Relaxed structures: P-4m2 AlInP2(100) [zincblende (110)] on Pm-3m BaSnO3(110)

1 cell of AlInP2(100) on 1 of BaSnO3(110), with [010] along [001]; the film is strained by +3.1% and +2.5% in the plane and −1.6% along its normal. The learned potential PET-MAD placed the film on the substrate, for up to three pairs of terminations. DFT then relaxed up to 6 Å on each side of the interface, with the rest of the substrate held and the rest of the film rigid, and the same atoms of each slab alone.

The interface (5 Al, 7 Ba, 5 In, 21 O, 10 P and 7 Sn atoms), relaxed in r2SCAN+rVV10:
55
Lattice="4.1233 0 0 0 5.8312 0 0 0 53.76" pbc="T T F"
O 2.063 4.471 7.222
Ba 0.001 5.684 8.231
O 0.001 2.621 8.374
Sn 2.063 2.974 8.471
O 2.062 1.304 9.67
O 2.058 4.23 10.043
O 4.123 0.017 11.302
Sn 2.061 5.826 11.306
Ba 4.121 2.889 11.352
O 2.062 1.458 12.774
O 2.062 4.373 12.774
Ba 0 0 14.232
O 0 2.916 14.232
Sn 2.062 2.916 14.232
O 2.062 1.458 15.69
O 2.062 4.373 15.69
O 0 0 17.148
Sn 2.062 0 17.148
Ba 0 2.916 17.148
O 2.062 1.458 18.606
O 2.062 4.373 18.606
Ba 0 0 20.063
O 0 2.916 20.063
Sn 2.062 2.916 20.063
O 2.062 1.458 21.521
O 2.062 4.373 21.521
Ba 4.119 2.912 22.93
O 4.121 0.022 22.971
Sn 2.059 5.819 22.988
O 2.054 4.3 24.344
O 2.059 1.242 24.642
O 4.115 2.877 25.617
Sn 2.051 2.904 25.794
Ba 4.122 5.694 26.036
O 2.083 4.243 27.294
P 0.067 1.963 28.624
Al 2.118 3.283 28.82
In 0.064 0.389 30.62
P 2.125 4.689 30.719
P 0.056 1.99 32.63
Al 2.117 3.285 32.651
In 0.053 0.372 34.612
P 2.117 4.651 34.612
P 0.056 2 36.58
Al 2.116 3.289 36.58
In 0.053 0.372 38.548
P 2.117 4.651 38.548
P 0.056 2 40.517
Al 2.116 3.289 40.516
In 0.059 0.357 42.453
P 2.121 4.623 42.494
P 0.064 1.975 44.48
Al 2.126 3.261 44.502
In 0.06 5.776 45.971
P 2.124 4.483 46.533

The strained slab of P-4m2 AlInP2(100) [zincblende (110)] alone (5 Al, 5 In and 10 P atoms), relaxed in r2SCAN+rVV10:
20
Lattice="4.1233 0 0 0 5.8312 0 0 0 32" pbc="T T F"
P 0.036 1.89 6.992
Al 2.098 2.9 7.63
In 0.04 0.354 9.049
P 2.1 4.655 9.193
P 0.039 1.946 11.093
Al 2.101 3.249 11.143
In 0.036 0.347 13.087
P 2.1 4.626 13.087
P 0.039 1.975 15.055
Al 2.099 3.265 15.055
In 0.036 0.347 17.023
P 2.1 4.626 17.024
P 0.039 1.975 18.992
Al 2.099 3.265 18.991
In 0.042 0.332 20.928
P 2.104 4.598 20.969
P 0.047 1.95 22.955
Al 2.109 3.237 22.977
In 0.043 5.751 24.446
P 2.107 4.458 25.008

The interface (5 Al, 7 Ba, 5 In, 21 O, 10 P and 7 Sn atoms), relaxed in r2SCAN+rVV10:
55
Lattice="4.1233 0 0 0 5.8312 0 0 0 53.76" pbc="T T F"
O 2.063 4.471 7.062
Ba 0.001 5.684 8.07
O 0.001 2.621 8.214
Sn 2.063 2.974 8.311
O 2.062 1.304 9.509
O 2.058 4.23 9.882
O 4.123 0.017 11.141
Sn 2.061 5.826 11.145
Ba 4.121 2.889 11.192
O 2.062 1.458 12.614
O 2.062 4.373 12.614
Ba 0 0 14.072
O 0 2.916 14.072
Sn 2.062 2.916 14.072
O 2.062 1.458 15.53
O 2.062 4.373 15.53
O 0 0 16.987
Sn 2.062 0 16.987
Ba 0 2.916 16.987
O 2.062 1.458 18.445
O 2.062 4.373 18.445
Ba 0 0 19.903
O 0 2.916 19.903
Sn 2.062 2.916 19.903
O 2.062 1.458 21.361
O 2.062 4.373 21.361
O 0 0.025 22.805
Ba 0 2.908 22.77
Sn 2.062 5.822 22.831
O 2.061 4.27 24.138
O 2.062 1.238 24.496
O 0 2.792 25.529
Sn 2.061 2.921 25.615
Ba 0 5.699 25.946
O 2.063 4.282 27.046
P 0.008 1.756 28.713
In 2.069 3.243 28.963
Al 0.007 0.498 30.71
P 2.069 5.035 30.733
P 0.006 1.843 32.706
In 2.068 3.389 32.707
Al 0.006 0.477 34.675
P 2.069 5.019 34.675
P 0.007 1.839 36.643
In 2.067 3.391 36.643
Al 0.006 0.477 38.611
P 2.069 5.019 38.611
P 0.007 1.839 40.58
In 2.067 3.391 40.579
Al 0.011 0.459 42.522
P 2.074 4.987 42.575
P 0.016 1.861 44.478
In 2.079 3.39 44.617
Al 0.012 0.1 46.035
P 2.076 4.922 46.674

The strained slab of P-4m2 AlInP2(100) [zincblende (110)] alone (5 Al, 5 In and 10 P atoms), relaxed in r2SCAN+rVV10:
20
Lattice="4.1233 0 0 0 5.8312 0 0 0 32" pbc="T T F"
P 4.118 1.673 6.986
In 2.057 2.973 7.541
Al 4.121 0.465 9.017
P 2.059 4.997 9.041
P 4.122 1.809 11.036
In 2.06 3.368 11.055
Al 4.12 0.463 13.009
P 2.06 5.005 13.01
P 4.122 1.825 14.978
In 2.058 3.377 14.978
Al 4.12 0.463 16.946
P 2.06 5.005 16.946
P 4.122 1.825 18.914
In 2.058 3.377 18.914
Al 0.002 0.445 20.857
P 2.065 4.973 20.91
P 0.007 1.847 22.812
In 2.07 3.376 22.951
Al 0.003 0.086 24.369
P 2.067 4.908 25.009
